Relaxed structures from a DFT study of these cases, among others:
- the reaction Ga(acac)2* + F* + Sn(acac)2(g) → Ga(acac)3* + SnF(acac)(g) at a top Ga atom (originally bonded to 5 F) on GaF3(01-12) at its fivefold site
- the reaction Ga(acac)2* + F* + Hacac(g) → Ga(acac)3* + HF(g) at a top Ga atom (originally bonded to 5 F) on GaF3(01-12) at its fivefold site
- the etch reaction GaF3(s) + 3 Hacac(g) → Ga(acac)3(g) + 3 HF(g) of bulk GaF3 (R-3c)
- the vacancy left by removing a top Ga atom (originally bonded to 5 F) and 3 F on GaF3(01-12) at its fivefold site
- the reaction Ga* + 3 F* + 3 Hacac(g) → Ga vacancy + Ga(acac)3(g) + 3 HF(g) at a top Ga atom (originally bonded to 5 F) on GaF3(01-12) at its fivefold site
- the reaction Ga* + 3 F* → Ga vacancy + GaF3(g) at a top Ga atom (originally bonded to 5 F) on GaF3(01-12) at its fivefold site
- the reaction Ga(acac)3* → Ga vacancy + Ga(acac)3(g) at a top Ga atom (originally bonded to 5 F) on GaF3(01-12) at its fivefold site
- the reaction Ga* + 3 F* + 3 Sn(acac)2(g) → Ga vacancy + Ga(acac)3(g) + 3 SnF(acac)(g) at a top Ga atom (originally bonded to 5 F) on GaF3(01-12) at its fivefold site

They can include metastable forms and reference structures, such as a clean host or a free molecule. Learned potentials proposed many of the starting structures, and made any amorphous part.

A slab (C15F141Ga48H21O6), relaxed in r2SCAN+rVV10 with the first 56 atoms held:
231
Lattice="14.2072 0 0 0.9766 14.1736 0 0 0 30" pbc="T T F"
F 6.819 0.623 6
F 13.922 0.623 6
F 3.511 4.167 6.001
F 10.614 4.166 6
F 7.306 7.71 6
F 14.411 7.71 6
F 3.999 11.253 6
F 11.103 11.253 6
F 2.131 0.551 7.268
F 9.235 0.551 7.268
F 4.355 1.89 7.332
F 11.459 1.89 7.331
F 5.927 4.095 7.269
F 13.031 4.095 7.268
F 1.047 5.433 7.332
F 8.151 5.433 7.331
F 2.62 7.638 7.269
F 9.723 7.638 7.268
F 4.843 8.977 7.332
F 11.947 8.977 7.331
F 6.415 11.182 7.269
F 13.519 11.181 7.269
F 1.536 12.52 7.332
F 8.639 12.52 7.331
Ga 0.254 0.226 7.605
Ga 7.357 0.226 7.605
Ga 4.05 3.77 7.606
Ga 11.153 3.77 7.605
Ga 0.742 7.313 7.606
Ga 7.846 7.313 7.605
Ga 4.538 10.857 7.606
Ga 11.642 10.857 7.605
Ga 3.792 0.278 8.02
Ga 10.896 0.278 8.02
Ga 0.484 3.821 8.02
Ga 7.588 3.821 8.02
Ga 4.28 7.365 8.02
Ga 11.384 7.365 8.02
Ga 0.973 10.908 8.02
Ga 8.076 10.908 8.02
F 7.137 2.047 8.249
F 14.241 2.047 8.249
F 2.252 3.317 8.225
F 9.355 3.317 8.225
F 3.829 5.591 8.25
F 10.933 5.591 8.249
F 6.048 6.86 8.226
F 13.151 6.86 8.225
F 7.626 9.134 8.249
F 14.729 9.134 8.25
F 2.74 10.403 8.226
F 9.844 10.403 8.225
F 4.318 12.678 8.249
F 11.421 12.678 8.249
F 6.536 13.947 8.225
F 13.639 13.947 8.225
F 1.316 6.918 9.426
F 4.553 3.463 9.474
F 11.708 3.455 9.452
F 8.325 7.016 9.484
F 5.04 10.516 9.464
F 12.132 10.579 9.502
F 1.73 14.118 9.486
F 8.848 14.076 9.459
F 3.43 0.899 9.702
F 10.513 0.894 9.693
F 7.19 4.423 9.699
F 14.346 4.439 9.727
F 3.858 7.947 9.721
F 11.098 7.961 9.718
F 14.834 11.418 9.732
F 7.707 11.502 9.708
F 5.758 0.905 10.845
F 8.103 2.243 10.842
F 9.561 4.438 10.804
F 5.297 12.871 10.843
F 12.879 0.943 10.898
F 1.021 2.256 10.936
F 2.45 4.454 10.91
F 4.758 5.807 10.909
F 11.973 5.787 10.85
F 6.236 7.965 10.912
F 8.596 9.308 10.926
F 2.928 11.473 10.901
F 10.057 11.536 10.905
F 12.38 12.877 10.876
F 13.45 7.965 11.015
F 1.491 9.244 11.003
Ga 1.009 7.474 11.125
Ga 7.559 0.468 11.211
Ga 4.266 3.999 11.23
Ga 11.362 4.028 11.189
Ga 4.754 11.105 11.209
Ga 0.455 0.466 11.284
Ga 8.057 7.541 11.284
Ga 11.852 11.116 11.328
Ga 11.115 0.48 11.445
Ga 4.029 0.468 11.472
Ga 0.712 4.011 11.502
Ga 7.832 4.008 11.454
Ga 11.616 7.542 11.516
Ga 4.496 7.582 11.478
Ga 1.188 11.089 11.544
Ga 8.311 11.109 11.475
F 9.818 7.021 11.716
F 15.021 12.919 11.734
F 2.231 0.026 11.776
F 9.299 0.07 11.813
F 3.715 2.302 11.85
F 10.804 2.323 11.762
F 6.008 3.59 11.814
F 7.487 5.814 11.82
F 11.325 9.362 11.796
F 13.609 10.631 11.832
F 6.494 10.658 11.79
F 7.979 12.945 11.817
F 13.128 3.642 11.863
F 0.477 5.877 11.929
F 2.667 7.188 11.945
F 4.215 9.386 11.859
F 11.009 4.668 12.938
F 7.184 1.127 12.974
F 3.907 4.653 13.002
F 4.412 11.727 12.968
F 0.228 1.071 13.086
F 7.676 8.055 13.08
F 11.606 11.673 13.125
F 4.584 0.124 13.221
F 11.632 0.106 13.162
F 8.401 3.653 13.191
F 12.245 7.184 13.223
F 8.866 10.81 13.196
F 1.255 3.768 13.31
F 4.924 7.253 13.296
F 1.654 10.573 13.263
F 2.089 12.936 13.836
F 10.117 8.302 13.851
F 11.916 2.427 14.144
F 6.33 4.597 14.345
F 6.785 11.73 14.267
F 9.56 1.126 14.42
F 4.931 2.421 14.42
F 8.699 5.979 14.374
F 12.325 9.51 14.436
F 2.515 0.921 14.475
H 14.638 8.395 14.511
F 13.913 11.839 14.483
F 9.129 13.135 14.49
Ga 11.556 4.157 14.62
H 14.276 6.66 14.6
F 5.435 9.531 14.587
Ga 5.041 11.364 14.65
Ga 7.778 0.755 14.665
Ga 4.558 4.201 14.652
F 13.407 4.349 14.73
Ga 0.756 0.371 14.791
Ga 8.534 7.811 14.776
Ga 11.372 0.729 14.978
Ga 8.115 4.269 15.035
Ga 11.549 7.831 15.016
Ga 12.144 11.328 14.974
Ga 8.55 11.363 15.048
Ga 1.544 11.575 15.028
Ga 4.311 0.679 15.097
C 0.526 7.497 15.133
Ga 5.033 7.704 15.108
F 13.165 0.235 15.22
Ga 0.995 3.848 15.185
F 2.903 3.71 15.311
F 11.403 5.857 15.252
H 1.582 7.312 15.314
F 8.06 9.523 15.293
F 10.318 10.917 15.342
F 3.391 10.985 15.307
F 6.157 0.284 15.401
F 7.598 2.433 15.419
F 9.922 3.754 15.357
F 11.787 13.165 15.405
F 4.45 5.858 15.458
F 6.772 7.348 15.521
F 4.908 13.015 15.48
F 0.615 2.118 15.622
F 9.887 7.702 16.088
F 1.897 13.219 16.14
F 3.791 8.239 16.183
F 1.077 10.4 16.209
O 12.712 7.793 16.413
C 14.012 7.771 16.418
F 11.249 1.661 16.472
F 0.988 4.969 16.501
F 7.705 4.834 16.637
F 7.925 11.844 16.616
F 3.983 1.339 16.682
F 12.515 10.889 16.694
H 9.176 13.848 17.356
H 1.589 7.916 17.516
H 9.27 1.136 17.558
C 14.727 8.061 17.561
H 7.854 9.346 17.701
C 8.901 0.211 18.001
H 8.548 7.772 18.105
O 10.406 9.634 18.28
O 10.73 12.216 18.267
C 11.005 13.456 18.357
C 8.245 8.736 18.518
C 14.221 8.84 18.619
H 1.219 13.554 18.593
O 12.997 9.155 18.703
Ga 11.929 10.751 18.701
H 11.377 0.87 18.772
C 12.243 13.97 18.753
H 8.344 0.477 18.904
O 13.431 11.919 18.981
C 13.377 13.198 19.008
C 9.443 9.432 19.089
H 13.62 0.781 19.316
H 7.467 8.583 19.262
C 14.678 13.87 19.323
H 1.16 10.422 19.401
H 1.912 8.829 19.642
C 0.97 9.372 19.639
H 15.024 13.535 20.303
C 9.424 9.793 20.444
H 14.712 9.347 20.625
O 11.575 10.777 20.601
H 8.539 9.543 21.009
C 10.472 10.406 21.128
C 10.358 10.662 22.6
H 10.528 11.723 22.794
H 9.393 10.364 23.002
H 11.15 10.116 23.117
